Relaxed structures: Cmce Ga(111) on F-43m CdSe(110)

2 cells of Ga(111) on 2 of CdSe(110), with [1-10] along [1-10]; the film is strained by +3.5% and −1.7% in the plane and −0.4% along its normal. The learned potential PET-MAD placed the film on the substrate, for up to three pairs of terminations. DFT then relaxed up to 6 Å on each side of the interface, with the rest of the substrate held and the rest of the film rigid, and the same atoms of each slab alone.

The interface (Cd22Ga32Se22), relaxed in r2SCAN+rVV10:
76
Lattice="4.3211 0 0 0 12.2218 0 0 0 48" pbc="T T F"
Se 2.166 1.693 7.327
Se 2.166 7.804 7.327
Cd 0.005 0.479 8.059
Cd 0.005 6.59 8.059
Cd 2.165 3.071 9.551
Cd 2.165 9.182 9.551
Se 0.004 4.598 9.721
Se 0.004 10.708 9.721
Se 2.165 1.574 11.789
Se 2.165 7.685 11.789
Cd 0.005 0.041 11.878
Cd 0.005 6.152 11.878
Cd 2.161 3.056 13.983
Se 0 4.583 13.983
Cd 2.161 9.166 13.983
Se 0 10.694 13.983
Cd 0 0 16.144
Se 2.161 1.528 16.144
Cd 0 6.111 16.144
Se 2.161 7.639 16.144
Cd 2.161 3.056 18.304
Se 0 4.583 18.304
Cd 2.161 9.166 18.304
Se 0 10.694 18.304
Cd 0 0 20.465
Se 2.161 1.528 20.465
Cd 0 6.111 20.465
Se 2.161 7.639 20.465
Cd 2.161 3.056 22.625
Se 0 4.583 22.625
Cd 2.161 9.166 22.625
Se 0 10.694 22.625
Cd 4.277 0.001 24.794
Se 2.115 1.519 24.765
Cd 0.076 6.12 24.784
Se 2.236 7.636 24.764
Cd 2.09 3.115 26.862
Cd 2.253 9.223 26.864
Se 4.259 4.622 26.951
Se 0.092 10.731 26.976
Se 2.913 1.496 28.807
Se 1.502 7.563 28.812
Cd 3.621 5.904 29.218
Cd 0.832 12.048 29.197
Ga 3.12 2.314 31.109
Ga 1.227 8.397 31.112
Ga 0.003 4.561 31.59
Ga 2.046 10.751 31.553
Ga 2.11 5.868 31.667
Ga 4.139 12.027 31.744
Ga 1.045 2.083 32.37
Ga 3.425 8.138 32.352
Ga 3.413 5.668 33.913
Ga 1.188 11.767 33.913
Ga 2.235 9.392 34.402
Ga 0.01 3.284 34.462
Ga 2.29 1.856 34.726
Ga 0.198 7.984 34.745
Ga 1.35 5.539 35.286
Ga 3.467 11.654 35.298
Ga 1.121 3.164 36.822
Ga 3.282 9.275 36.822
Ga 2.14 0.627 37.227
Ga 4.3 6.738 37.227
Ga 2.301 5.408 37.911
Ga 0.141 11.518 37.911
Ga 3.364 2.987 38.133
Ga 1.204 9.098 38.133
Ga 3.134 0.809 39.644
Ga 0.973 6.92 39.644
Ga 2.381 4.034 40.467
Ga 0.221 10.145 40.467
Ga 0.245 2.792 40.613
Ga 2.405 8.903 40.613
Ga 1.022 0.256 40.733
Ga 3.182 6.367 40.733

The strained slab of Cmce Ga(111) alone (Ga32), relaxed in r2SCAN+rVV10:
32
Lattice="4.3211 0 0 0 12.2218 0 0 0 22.4" pbc="T T F"
Ga 3.484 2.337 6.449
Ga 1.327 8.449 6.451
Ga 2.173 5.939 6.673
Ga 0.012 12.052 6.671
Ga 0.071 4.646 6.788
Ga 2.23 10.76 6.784
Ga 1.369 1.961 7.577
Ga 3.533 8.068 7.576
Ga 3.362 5.8 9.077
Ga 1.201 11.911 9.075
Ga 0.083 3.375 9.458
Ga 2.245 9.486 9.455
Ga 2.402 2.001 9.997
Ga 0.243 8.113 9.997
Ga 1.323 5.625 10.472
Ga 3.483 11.736 10.472
Ga 1.069 3.317 11.964
Ga 3.229 9.428 11.964
Ga 2.087 0.78 12.369
Ga 4.248 6.891 12.369
Ga 2.248 5.561 13.053
Ga 0.088 11.671 13.053
Ga 3.312 3.14 13.274
Ga 1.151 9.251 13.274
Ga 3.081 0.962 14.786
Ga 0.921 7.073 14.786
Ga 2.328 4.187 15.609
Ga 0.168 10.298 15.609
Ga 0.192 2.945 15.755
Ga 2.353 9.056 15.755
Ga 0.969 0.409 15.875
Ga 3.13 6.52 15.875
